Relaxed structures: GaAs/AlAs on In0.6875Al0.3125P(110)

Each layer is strained to the substrate's lattice, and an alloy is one quasirandom cell.

A superlattice of the two layers (Al8As16Ga8), relaxed in r2SCAN:
32
Lattice="4.068 0 0 0 5.753 0 0 0 31.7272" pbc="T T T"
As 2.034 4.324 0.979
Ga 0 5.746 0.985
As 0 1.451 2.965
Ga 2.034 2.872 2.965
As 2.034 4.326 4.948
Ga 0 5.747 4.947
As 0 1.45 6.929
Ga 2.034 2.871 6.929
As 2.034 4.327 8.911
Ga 0 5.747 8.911
As 0 1.45 10.892
Ga 2.034 2.871 10.893
As 2.034 4.328 12.874
Ga 0 5.749 12.874
As 0 1.448 14.86
Ga 2.034 2.87 14.854
As 2.034 4.325 16.843
Al 0 5.74 16.839
As 0 1.445 18.823
Al 2.034 2.863 18.822
As 2.034 4.321 20.806
Al 0 5.74 20.806
As 0 1.444 22.791
Al 2.034 2.863 22.79
As 2.034 4.321 24.774
Al 0 5.74 24.775
As 0 1.445 26.759
Al 2.034 2.864 26.759
As 2.034 4.321 28.743
Al 0 5.74 28.743
As 0 1.448 30.723
Al 2.034 2.864 30.727
